Relaxed structures from a DFT study of interstitial H next to interstitial O in InGaZnO4 (P2/m)

They can include metastable forms and reference structures, such as a clean host or a free molecule. Learned potentials proposed many of the starting structures, and made any amorphous part.

A periodic cell (Ga24HIn24O97Zn24, charge -1), relaxed in DD-r2SCAN (24.7% exact exchange):
170
Lattice="-9.4467 3.2725 -8.5453 -1.9887 -9.8174 8.5453 -7.7065 6.545 8.5453" pbc="T T T"
O -11.357 4.88 -5.408
O -8.556 3.253 -5.246
In -10.43 -0.022 -4.21
In -7.591 1.632 -4.21
In -10.435 3.285 -4.22
O -12.336 3.281 -3.265
O -6.622 0.009 -3.23
O -9.503 -1.655 -3.123
O -9.539 1.634 -3.15
Zn -12.356 -0.009 -1.273
Zn -12.382 3.278 -1.291
Zn -6.658 3.333 -1.296
Zn -12.365 6.519 -1.338
Ga -15.208 8.161 -1.267
Ga -9.468 -1.649 -1.181
Zn -6.688 0.078 -1.225
Ga -3.775 1.632 -1.223
Ga -9.537 1.676 -1.22
Ga -9.508 4.932 -1.216
O -10.433 3.315 -1.067
O -10.39 -3.296 -1.023
O -10.387 0.002 -1.012
O -4.675 0.007 -1.006
O -7.728 1.759 -1.046
O -7.63 -1.645 -0.937
O -13.382 1.632 -0.929
O -13.389 4.907 -0.92
O -3.435 -1.655 0.719
O -9.515 -4.978 0.899
O -6.928 -3.516 0.864
O -9.442 -1.645 0.906
O -6.931 0.216 0.876
O -3.745 1.648 0.932
O -9.554 1.715 0.908
O -15.205 4.89 0.915
O -9.501 4.931 0.902
O -15.196 8.15 0.932
O -12.441 -3.285 1.028
O -12.458 -0.003 1.022
O -0.986 -0.026 0.987
O -12.48 3.269 1.039
O -6.773 3.345 1.026
O -12.461 6.515 1.054
Zn -4.774 -3.304 1.187
Ga -13.354 -1.652 1.205
Ga -7.548 -1.646 1.156
Zn -4.774 0.012 1.186
Ga -13.369 1.627 1.238
Ga -7.734 1.759 1.242
Ga -13.385 4.897 1.244
Zn -10.486 -6.591 1.323
Ga -7.723 -5.039 1.295
Zn -10.453 -3.287 1.275
Zn -10.459 -0.003 1.272
Zn -16.179 6.518 1.342
Ga -1.798 -1.646 1.379
Zn -10.533 3.333 1.367
O -5.686 -1.65 1.513
H -5.653 -1.641 2.459
O -13.358 -1.653 3.127
O -7.669 -4.947 3.195
O -7.67 -1.645 3.167
O -1.913 -1.646 3.228
O -10.534 0.004 3.246
O -13.38 1.631 3.158
O -7.672 1.659 3.155
O -4.825 3.271 3.244
O -13.409 4.904 3.163
O -7.689 4.925 3.169
O -13.385 8.167 3.177
O -10.525 -3.286 3.255
O -4.809 -3.295 3.3
O -4.806 0.005 3.284
O -16.245 3.272 3.296
O -10.546 3.314 3.326
O -16.259 6.535 3.311
O -10.547 6.52 3.321
In -12.418 -3.276 4.24
In -15.284 -1.647 4.234
In -9.558 -1.637 4.24
In -12.42 -0.008 4.24
In -3.85 1.631 4.237
In -6.71 3.282 4.247
In -6.712 -6.563 4.3
In -9.577 -4.912 4.29
In -3.853 -4.91 4.264
In -6.717 -3.29 4.288
In -3.85 -1.642 4.33
In -6.721 0.018 4.267
In -15.298 1.624 4.34
In -9.578 1.64 4.258
In -12.452 3.269 4.284
In -15.285 4.9 4.337
In -12.452 6.538 4.291
In -9.592 4.916 4.482
O -14.31 -3.289 5.232
O -14.291 -0.052 5.234
O -8.594 -6.53 5.279
O -2.887 -6.529 5.258
O -8.603 -3.27 5.275
O -2.881 -3.286 5.301
O -8.607 0.001 5.264
O -17.265 1.634 5.34
O -8.559 3.21 5.252
O -14.32 3.251 5.299
O -5.763 -8.178 5.402
O -11.482 -4.888 5.389
O -5.771 -4.918 5.408
O -11.473 -1.639 5.367
O -5.776 -1.638 5.392
O -11.486 1.617 5.381
O -5.76 1.638 5.371
O -11.595 4.906 5.389
O -9.59 4.907 7.134
Zn -2.903 -6.552 7.23
Zn -8.639 -3.244 7.242
Zn -14.359 -0.066 7.214
Zn -8.635 0.015 7.232
Zn -8.61 3.261 7.239
Zn -8.619 6.553 7.227
Ga -5.766 -4.91 7.331
Ga -11.494 -1.635 7.299
Ga -5.769 -1.633 7.325
Ga -17.227 1.595 7.274
Ga -11.487 1.63 7.301
Ga -5.765 1.631 7.298
Zn -14.39 3.183 7.31
Ga -11.427 4.902 7.338
O -15.422 1.512 7.4
O -6.674 -6.545 7.535
O -12.404 -3.255 7.492
O -6.673 -3.27 7.52
O -18.104 -0.042 7.486
O -12.394 -0.006 7.514
O -6.671 0.001 7.496
O -12.382 3.252 7.528
O -6.648 3.261 7.494
O -3.927 -8.18 7.635
O -9.669 -4.854 7.618
O -3.93 -4.923 7.633
O -15.377 -1.692 7.61
O -9.665 -1.614 7.63
O -9.657 1.641 7.632
O -5.748 -4.903 9.462
O -11.489 -1.645 9.467
O -5.751 -1.63 9.452
O -11.458 1.609 9.482
O -8.675 3.282 9.534
O -8.738 -3.243 9.584
O -14.478 -0.067 9.565
O -8.722 0.019 9.566
Ga -9.652 -1.606 9.749
Ga -3.898 -8.197 9.751
Zn -6.783 -6.545 9.818
Ga -9.667 -4.856 9.797
Zn -6.766 -3.265 9.841
Ga -15.365 -1.689 9.788
Zn -12.508 -0.005 9.835
Ga -9.627 1.655 9.756
Zn -12.494 -3.27 9.904
Zn -6.766 -0.006 9.878
O -9.656 -1.599 11.662
O -9.626 1.664 11.691
O -6.799 -3.262 11.807
O -12.549 0.001 11.813
In -8.707 -3.265 12.761
In -11.563 -1.627 12.789
In -8.705 0.006 12.797
O -10.55 -3.189 13.783
O -7.745 -4.909 13.898

A periodic cell (Ga24HIn24O97Zn24, charge +2, net moment 1 μB), relaxed in r2SCAN:
170
Lattice="-9.5138 3.2959 -8.5977 -2.0024 -9.8877 8.5977 -7.7605 6.5918 8.5977" pbc="T T T"
O -11.449 4.943 -5.362
O -8.59 3.298 -5.288
In -10.536 -0.011 -4.298
In -7.674 1.625 -4.261
In -10.517 3.282 -4.285
O -6.65 -0.043 -3.332
O -12.413 3.275 -3.264
O -9.576 -1.644 -3.178
O -9.571 1.64 -3.171
Zn -6.641 3.289 -1.4
Zn -12.436 -0.015 -1.293
Zn -6.66 0.024 -1.336
Zn -12.441 3.265 -1.291
Zn -12.444 6.56 -1.303
Ga -9.559 -1.633 -1.233
Ga -9.537 1.656 -1.221
Ga -9.54 4.93 -1.219
Ga -15.374 8.241 -1.239
O -10.476 -3.279 -1.062
O -10.467 0.014 -1.029
O -4.685 0.053 -1.02
O -7.675 1.678 -1.008
O -10.462 3.294 -1.025
O -7.707 -1.611 -0.948
O -13.478 1.616 -0.929
Ga -3.748 1.663 -0.861
O -13.492 4.92 -0.94
O -15.389 8.232 0.828
O -9.597 -4.94 0.879
O -9.539 -1.644 0.909
O -3.806 -1.644 0.938
O -9.506 1.653 0.903
O -9.527 4.94 0.922
O -15.338 4.955 0.886
O -6.777 -3.249 0.98
O -12.527 -0.006 1.044
O -6.771 0.033 1.011
O -12.527 3.264 0.984
O -6.767 3.298 1.044
O -12.547 6.537 0.993
Ga -7.746 -4.866 1.112
O -12.512 -3.279 1.121
O -1.023 -0.032 1.121
O -3.768 1.657 1.068
Ga -13.483 4.886 1.147
Ga -7.695 -1.606 1.208
Ga -13.452 1.634 1.223
Zn -10.579 -6.596 1.323
Zn -10.554 -3.274 1.33
Zn -4.82 -3.278 1.326
Ga -1.963 -1.65 1.26
Ga -13.407 -1.649 1.296
Zn -10.546 0.013 1.296
Ga -7.676 1.667 1.258
Zn -10.556 3.287 1.3
Zn -16.367 6.585 1.311
Zn -4.824 -0.03 1.383
O -13.656 8.049 2.997
O -7.782 -4.785 3.074
O -13.53 4.825 3.092
O -13.46 -1.651 3.212
O -1.981 -1.671 3.203
O -7.71 -1.607 3.155
O -13.46 1.638 3.162
O -7.704 1.66 3.189
O -7.713 4.952 3.186
O -4.892 -3.351 3.327
O -10.609 -3.277 3.313
O -10.603 0.016 3.277
O -4.858 -0.02 3.336
O -16.382 3.287 3.266
O -10.627 3.31 3.284
O -4.859 3.286 3.346
O -16.403 6.581 3.284
O -10.676 6.646 3.282
In -6.956 -6.641 3.539
In -12.626 6.446 4.077
In -3.863 -4.975 4.268
In -9.66 -4.915 4.329
In -12.51 -3.292 4.333
In -6.797 -3.241 4.276
In -15.389 -1.656 4.313
In -3.889 -1.67 4.344
In -9.638 -1.625 4.3
In -12.505 0.002 4.275
In -6.765 0.012 4.326
In -15.392 1.645 4.26
In -3.878 1.634 4.349
In -9.638 1.66 4.301
In -12.524 3.26 4.311
In -6.773 3.298 4.338
In -15.436 4.918 4.287
In -9.655 4.957 4.301
O -6.531 -8.114 5.242
O -8.512 -6.553 5.158
O -2.907 -6.614 5.271
O -14.414 -3.293 5.337
O -8.653 -3.277 5.324
O -2.931 -3.349 5.32
O -14.412 0.008 5.282
O -8.671 0.01 5.319
O -14.434 3.282 5.304
O -8.69 3.315 5.315
O -11.561 -4.948 5.441
O -5.825 -1.671 5.439
O -11.568 -1.626 5.437
O -11.576 1.631 5.433
O -5.816 1.642 5.434
O -17.304 1.65 5.42
O -11.61 4.984 5.382
O -5.894 -4.948 5.527
H -6.551 -5.659 5.639
O -5.305 -8.138 5.768
Zn -14.462 0.003 7.205
Zn -2.923 -6.604 7.267
Zn -8.696 -3.308 7.306
Zn -8.709 0.007 7.295
Zn -14.452 3.328 7.277
Zn -8.73 3.312 7.301
Ga -11.574 4.978 7.34
Zn -8.711 6.608 7.263
Ga -5.811 -1.65 7.381
Ga -11.573 -1.649 7.353
Ga -5.838 1.642 7.366
Ga -17.349 1.653 7.352
Ga -11.582 1.669 7.366
O -18.268 0.015 7.517
O -12.474 3.326 7.534
O -6.754 3.286 7.519
O -6.68 -6.582 7.607
O -9.686 -4.985 7.632
Ga -5.771 -4.912 7.597
O -12.463 -3.298 7.586
O -6.719 -3.298 7.622
O -12.516 -0.002 7.626
O -6.734 -0.016 7.561
O -3.927 -4.969 7.7
O -9.733 -1.653 7.684
O -15.475 -1.627 7.682
O -15.467 1.627 7.697
O -9.742 1.651 7.675
O -9.736 4.982 7.657
O -3.874 -8.23 7.853
O -5.788 -1.636 9.534
O -11.576 1.672 9.524
O -5.762 -4.939 9.59
O -8.787 -3.315 9.6
O -11.546 -1.652 9.582
O -8.796 0.009 9.597
O -8.82 3.303 9.614
Ga -15.539 -1.732 9.667
Ga -9.689 -4.956 9.843
Ga -9.68 -1.652 9.776
O -14.626 -0.011 9.845
Zn -12.562 0.006 9.811
Ga -9.717 1.649 9.808
Ga -3.864 -8.24 9.921
Zn -12.57 -3.313 9.86
Zn -6.823 -3.263 9.929
Zn -6.827 0.007 9.884
Zn -6.833 -6.564 10.004
O -9.621 -1.653 11.726
O -9.721 1.629 11.752
O -6.856 -3.314 11.89
O -12.645 -0.01 11.864
In -11.516 -1.646 12.698
In -8.739 -3.309 12.918
In -8.738 0.004 12.902
O -10.68 -3.262 13.868
O -7.8 -4.942 14.034

A periodic cell (Ga24HIn24O97Zn24, charge +1), relaxed in r2SCAN:
170
Lattice="-9.5138 3.2959 -8.5977 -2.0024 -9.8877 8.5977 -7.7605 6.5918 8.5977" pbc="T T T"
O -11.468 4.948 -5.371
O -8.609 3.307 -5.283
In -10.529 -0.014 -4.287
In -7.658 1.648 -4.27
In -10.518 3.282 -4.287
O -6.683 -0.037 -3.318
O -12.414 3.278 -3.262
O -9.564 -1.649 -3.173
O -9.577 1.641 -3.155
Zn -12.451 -0.019 -1.297
Zn -6.661 0.002 -1.346
Zn -12.455 3.28 -1.288
Zn -6.85 3.298 -1.328
Zn -12.459 6.592 -1.288
Ga -9.55 -1.645 -1.231
Ga -9.58 1.636 -1.217
Ga -9.594 4.953 -1.221
Ga -15.339 8.239 -1.22
O -10.459 -3.289 -1.045
O -10.484 -0.01 -1.015
O -4.695 -0.01 -0.975
O -10.476 3.293 -1.014
O -7.702 -1.627 -0.933
Ga -3.624 1.518 -0.914
O -13.478 1.627 -0.928
O -7.724 1.617 -0.942
O -13.485 4.941 -0.931
O -9.58 -4.945 0.896
O -3.785 -1.659 0.946
O -9.535 -1.647 0.921
O -9.542 1.646 0.924
O -15.332 4.949 0.897
O -9.551 4.944 0.937
O -15.356 8.229 0.859
O -6.776 -3.273 0.995
O -12.568 -0.024 1.019
O -6.773 0.013 1.04
O -3.758 1.683 0.99
O -12.551 3.279 0.998
O -6.754 3.292 0.957
O -12.559 6.578 1.031
O -12.517 -3.264 1.121
Ga -7.727 -4.901 1.158
Ga -13.477 -1.668 1.233
Ga -7.69 -1.632 1.224
O -1.012 -0.05 1.164
Ga -13.466 1.634 1.215
Ga -7.695 1.646 1.234
Ga -13.479 4.922 1.182
Zn -10.564 -6.6 1.331
Zn -10.551 -3.283 1.321
Zn -4.813 -3.293 1.323
Ga -1.949 -1.661 1.272
Zn -10.577 -0.009 1.293
Zn -10.575 3.291 1.305
Zn -16.351 6.589 1.318
Zn -4.814 -0.037 1.353
O -7.785 -4.826 3.11
O -13.506 4.883 3.121
O -13.6 8.208 3.069
O -1.969 -1.675 3.213
O -13.507 -1.642 3.172
O -7.701 -1.635 3.168
O -13.461 1.645 3.154
O -7.699 1.674 3.168
O -7.69 4.924 3.157
O -10.619 -3.281 3.307
O -4.868 -3.314 3.302
O -10.616 0.006 3.272
O -4.842 0.005 3.311
O -16.366 3.289 3.261
O -10.627 3.308 3.283
O -16.397 6.594 3.287
O -10.64 6.631 3.29
O -4.863 3.282 3.359
In -6.848 -6.521 3.905
In -12.6 6.53 4.14
In -3.887 -4.966 4.312
In -9.67 -4.919 4.335
In -12.522 -3.281 4.308
In -6.765 -3.278 4.318
In -15.389 -1.65 4.336
In -3.883 -1.665 4.321
In -9.634 -1.633 4.292
In -12.517 0.001 4.273
In -6.76 0.007 4.289
In -15.388 1.644 4.262
In -9.643 1.658 4.288
In -12.523 3.283 4.307
In -15.422 4.931 4.288
In -9.649 4.958 4.29
In -3.878 1.635 4.367
In -6.774 3.295 4.356
O -6.485 -8.148 5.27
O -8.647 -6.55 5.29
O -2.857 -6.606 5.281
O -14.413 -3.29 5.339
O -8.663 -3.273 5.322
O -2.917 -3.325 5.326
O -14.411 0.013 5.299
O -8.663 0.015 5.298
O -14.428 3.285 5.301
O -8.689 3.31 5.312
O -5.847 -4.991 5.384
O -11.592 -4.935 5.444
O -11.576 -1.632 5.426
O -5.811 -1.641 5.428
O -17.297 1.64 5.407
O -11.574 1.636 5.42
O -5.82 1.633 5.439
O -11.597 4.975 5.39
O -5.16 -8.263 5.843
H -6.804 -6.908 6.423
Zn -8.656 6.567 7.235
Zn -2.903 -6.618 7.255
Ga -5.766 -4.911 7.312
Zn -8.697 -3.288 7.293
Zn -14.452 0.015 7.251
Zn -8.704 0.014 7.277
Ga -17.329 1.648 7.35
Zn -14.451 3.313 7.28
Zn -8.718 3.308 7.302
Ga -11.56 4.939 7.334
O -6.69 -6.683 7.379
Ga -11.572 -1.642 7.359
Ga -5.809 -1.644 7.365
Ga -5.831 1.645 7.377
Ga -11.57 1.655 7.361
O -6.709 -3.306 7.546
O -18.233 0.006 7.541
O -12.473 3.306 7.538
O -6.74 3.292 7.525
O -3.943 -4.99 7.649
O -12.489 -3.281 7.59
O -12.496 0.002 7.596
O -6.732 -0.011 7.571
O -9.745 -4.922 7.668
O -15.467 -1.62 7.692
O -9.724 -1.639 7.668
O -15.47 1.643 7.686
O -9.728 1.652 7.661
O -9.722 4.978 7.659
O -3.762 -8.274 7.894
O -5.824 -5.031 9.427
O -11.539 -1.652 9.539
O -5.804 -1.67 9.513
O -11.561 1.66 9.509
O -8.775 -3.308 9.591
O -8.793 0.01 9.605
O -8.806 3.295 9.611
Ga -9.701 -4.945 9.825
Ga -15.504 -1.655 9.753
Ga -9.681 -1.648 9.78
O -14.573 0.019 9.752
Ga -9.714 1.648 9.825
Ga -3.839 -8.244 9.92
Zn -12.578 -3.292 9.887
Zn -6.803 -3.332 9.877
Zn -12.564 0.003 9.85
Zn -6.822 -0.009 9.879
Zn -6.841 -6.591 10.045
O -9.63 -1.661 11.723
O -9.719 1.64 11.762
O -6.83 -3.329 11.855
O -12.593 -0.028 11.858
In -11.519 -1.652 12.768
In -8.718 -3.315 12.875
In -8.732 0.005 12.882
O -10.612 -3.309 13.859
O -7.792 -4.944 14.035

A periodic cell (Ga24HIn24O97Zn24, charge -1), relaxed in r2SCAN:
170
Lattice="-9.5138 3.2959 -8.5977 -2.0024 -9.8877 8.5977 -7.7605 6.5918 8.5977" pbc="T T T"
O -11.437 4.912 -5.445
O -8.619 3.275 -5.286
In -10.503 -0.023 -4.233
In -7.646 1.643 -4.239
In -10.508 3.309 -4.24
O -12.423 3.305 -3.276
O -6.672 0.011 -3.241
O -9.604 1.645 -3.164
O -9.569 -1.668 -3.138
Zn -12.442 -0.009 -1.275
Zn -12.469 3.302 -1.293
Zn -6.707 3.361 -1.303
Zn -12.452 6.564 -1.343
Ga -15.315 8.219 -1.272
Ga -9.533 -1.662 -1.185
Zn -6.739 0.082 -1.232
Ga -3.804 1.643 -1.228
Ga -9.606 1.69 -1.222
Ga -9.576 4.968 -1.22
O -10.511 3.341 -1.072
O -10.467 -3.321 -1.023
O -10.463 0.002 -1.011
O -4.715 0.007 -1.007
O -7.782 1.776 -1.041
O -7.679 -1.658 -0.941
O -13.474 1.645 -0.93
O -13.48 4.944 -0.921
O -3.449 -1.669 0.714
O -9.588 -5.012 0.904
O -6.97 -3.541 0.868
O -9.51 -1.657 0.91
O -6.974 0.217 0.878
O -9.628 1.729 0.915
O -3.775 1.66 0.936
O -15.316 4.925 0.916
O -9.572 4.966 0.906
O -15.305 8.208 0.934
O -12.524 -3.31 1.029
O -12.54 -0.003 1.021
O -0.988 -0.029 0.98
O -12.561 3.293 1.041
O -6.816 3.371 1.031
O -12.541 6.561 1.058
Zn -4.806 -3.333 1.193
Ga -13.447 -1.664 1.208
Ga -7.598 -1.658 1.163
Zn -4.808 0.017 1.191
Ga -13.462 1.639 1.239
Ga -7.788 1.772 1.24
Ga -13.478 4.932 1.246
Zn -10.559 -6.639 1.328
Ga -7.777 -5.077 1.29
Zn -10.527 -3.31 1.28
Zn -10.532 -0.004 1.277
Zn -16.291 6.565 1.347
Ga -1.806 -1.658 1.392
Zn -10.606 3.36 1.381
O -5.715 -1.662 1.514
H -5.687 -1.652 2.47
O -13.453 -1.664 3.143
O -7.723 -4.983 3.208
O -7.722 -1.657 3.181
O -13.476 1.641 3.172
O -7.726 1.669 3.168
O -13.508 4.939 3.178
O -7.748 4.961 3.191
O -13.481 8.226 3.192
O -10.599 -3.309 3.267
O -4.84 -3.32 3.314
O -1.927 -1.657 3.25
O -10.608 0.003 3.259
O -4.838 0.005 3.297
O -16.36 3.297 3.308
O -10.618 3.343 3.347
O -4.857 3.293 3.255
O -16.375 6.581 3.324
O -10.619 6.562 3.342
In -6.76 -6.609 4.324
In -9.643 -4.947 4.312
In -3.88 -4.944 4.294
In -12.505 -3.299 4.265
In -6.764 -3.315 4.314
In -15.392 -1.659 4.26
In -9.625 -1.649 4.267
In -12.507 -0.009 4.267
In -6.768 0.019 4.294
In -3.876 1.642 4.263
In -9.644 1.652 4.281
In -12.541 3.291 4.307
In -6.757 3.305 4.269
In -12.542 6.586 4.313
In -3.878 -1.653 4.361
In -15.406 1.635 4.361
In -15.393 4.935 4.364
In -9.66 4.952 4.536
O -8.656 -6.578 5.317
O -2.906 -6.575 5.297
O -14.41 -3.313 5.271
O -8.663 -3.294 5.313
O -2.901 -3.309 5.343
O -14.393 -0.051 5.273
O -8.669 0 5.303
O -8.613 3.223 5.293
O -14.424 3.272 5.34
O -5.804 -8.236 5.437
O -5.812 -4.954 5.445
O -11.56 -4.922 5.424
O -11.553 -1.651 5.403
O -5.818 -1.65 5.429
O -17.383 1.647 5.375
O -11.567 1.628 5.416
O -5.798 1.651 5.407
O -11.694 4.941 5.424
O -9.659 4.942 7.134
Zn -2.923 -6.6 7.278
Zn -8.701 -3.267 7.288
Ga -11.577 -1.648 7.349
Zn -14.461 -0.068 7.261
Zn -8.697 0.017 7.279
Ga -17.35 1.604 7.32
Ga -11.571 1.642 7.349
Ga -5.807 1.644 7.346
Zn -8.672 3.287 7.288
Zn -8.681 6.599 7.278
Ga -5.808 -4.946 7.38
Ga -5.811 -1.644 7.374
Zn -14.494 3.202 7.355
Ga -11.509 4.937 7.38
O -12.497 -3.279 7.541
O -18.237 -0.044 7.537
O -6.724 0.002 7.546
O -15.53 1.518 7.461
O -6.701 3.285 7.546
O -6.729 -6.592 7.588
O -6.726 -3.293 7.572
O -12.487 -0.006 7.566
O -12.476 3.275 7.579
O -3.952 -8.239 7.685
O -3.955 -4.96 7.681
O -9.735 -4.887 7.669
O -15.481 -1.706 7.66
O -9.731 -1.624 7.679
O -9.724 1.655 7.682
O -5.791 -4.937 9.517
O -11.574 -1.659 9.522
O -5.795 -1.64 9.508
O -11.543 1.619 9.538
O -8.795 -3.266 9.64
O -14.573 -0.069 9.619
O -8.779 0.021 9.618
O -8.73 3.308 9.581
Ga -3.925 -8.257 9.807
Ga -15.471 -1.702 9.842
Ga -9.719 -1.617 9.804
Ga -9.694 1.668 9.812
Zn -6.831 -6.591 9.874
Ga -9.735 -4.89 9.858
Zn -6.814 -3.288 9.896
Zn -12.595 -0.007 9.893
Zn -6.814 -0.004 9.934
Zn -12.579 -3.295 9.97
O -9.724 -1.609 11.729
O -9.694 1.679 11.759
O -6.846 -3.286 11.871
O -12.636 0.002 11.879
In -8.767 -3.288 12.837
In -11.644 -1.638 12.867
In -8.766 0.006 12.874
O -10.618 -3.201 13.878
O -7.798 -4.944 13.985
